Relaxed structures: Cmc21 SrBi2Ta2O9(100) on I-4 ZnGa2Se4(100)

2 cells of SrBi2Ta2O9(100) on 1 of ZnGa2Se4(100), with [010] along [010]; the film is strained by +0.0% and −1.5% in the plane and +0.8% along its normal. The learned potential PET-MAD placed the film on the substrate, for up to three pairs of terminations. DFT then relaxed up to 6 Å on each side of the interface, with the rest of the substrate held and the rest of the film rigid, and the same atoms of each slab alone.

The strained slab of Cmc21 SrBi2Ta2O9(100) alone (16 Bi, 72 O, 8 Sr and 16 Ta atoms), relaxed in r2SCAN+rVV10:
112
Lattice="5.5327 0 0 0 10.8763 0 0 0 38.4" pbc="T T F"
O 0.135 1.134 6.67
O 4.937 3.854 6.672
O 0.135 6.573 6.67
O 4.933 9.292 6.672
Bi 4.332 0.053 7.749
Bi 0.743 2.77 7.743
Bi 4.334 5.49 7.748
Bi 0.742 8.21 7.742
O 4.566 2.406 9.08
O 0.514 5.121 9.08
O 4.567 7.843 9.08
O 0.513 10.56 9.08
O 2.613 0.995 10.796
O 2.468 3.714 10.797
O 2.613 6.433 10.796
O 2.468 9.152 10.796
Ta 3.959 2.449 10.871
Ta 1.124 5.168 10.87
Ta 3.959 7.887 10.87
Ta 1.124 10.606 10.87
O 5.358 1.11 11.35
O 5.359 6.548 11.35
O 5.256 3.828 11.351
O 5.256 9.266 11.351
O 3.686 2.397 12.963
Sr 1.175 2.49 12.961
O 1.39 5.119 12.961
Sr 3.916 5.214 12.962
O 3.686 7.835 12.963
Sr 1.175 7.928 12.961
O 1.39 10.557 12.961
Sr 3.916 10.652 12.962
O 5.396 1.14 14.676
O 5.212 3.865 14.684
O 5.396 6.578 14.676
O 5.212 9.304 14.684
O 2.675 0.921 15.072
Ta 3.942 2.452 15.08
O 2.402 3.639 15.083
Ta 1.152 5.168 15.079
O 2.675 6.359 15.072
Ta 3.942 7.89 15.08
O 2.402 9.078 15.083
Ta 1.152 10.606 15.079
O 4.274 2.367 16.931
O 0.812 5.121 16.933
O 4.274 7.805 16.931
O 0.812 10.559 16.933
Bi 4.138 0.061 17.925
Bi 4.138 5.499 17.925
Bi 1.057 2.76 17.96
Bi 1.057 8.198 17.96
O 2.624 1.28 19.169
O 5.389 1.278 19.231
O 2.509 3.985 19.178
O 5.278 3.987 19.224
O 2.624 6.718 19.169
O 5.389 6.717 19.231
O 2.509 9.423 19.178
O 5.278 9.425 19.224
Bi 3.824 2.766 20.445
Bi 3.824 8.204 20.445
Bi 1.37 0.055 20.471
Bi 1.37 5.493 20.471
O 1.506 2.375 21.47
O 3.58 5.111 21.469
O 1.506 7.813 21.47
O 3.58 10.55 21.469
O 5.444 0.919 23.328
Ta 1.176 2.453 23.318
O 5.166 3.637 23.321
Ta 3.919 5.168 23.324
O 5.444 6.357 23.328
Ta 1.176 7.891 23.318
O 5.166 9.075 23.321
Ta 3.919 10.607 23.324
O 2.631 1.142 23.72
O 2.443 3.868 23.719
O 2.631 6.581 23.72
O 2.443 9.306 23.719
O 0.92 2.397 25.44
Sr 3.941 2.49 25.439
O 4.156 5.119 25.439
Sr 1.15 5.214 25.439
O 0.92 7.835 25.44
Sr 3.941 7.928 25.439
O 4.156 10.557 25.439
Sr 1.15 10.652 25.439
O 2.596 1.111 27.054
O 2.485 3.831 27.053
O 2.596 6.549 27.054
O 2.485 9.269 27.053
Ta 1.192 2.447 27.528
Ta 3.892 5.165 27.532
Ta 1.192 7.885 27.528
Ta 3.892 10.603 27.532
O 5.386 0.983 27.597
O 5.225 3.702 27.602
O 5.386 6.421 27.597
O 5.225 9.14 27.602
O 1.791 2.416 29.323
O 3.292 5.137 29.324
O 1.791 7.854 29.323
O 3.292 10.575 29.324
Bi 1.577 0.052 30.646
Bi 3.502 2.77 30.648
Bi 1.577 5.49 30.646
Bi 3.502 8.208 30.648
O 2.906 1.14 31.74
O 2.166 3.857 31.737
O 2.906 6.578 31.74
O 2.166 9.295 31.737
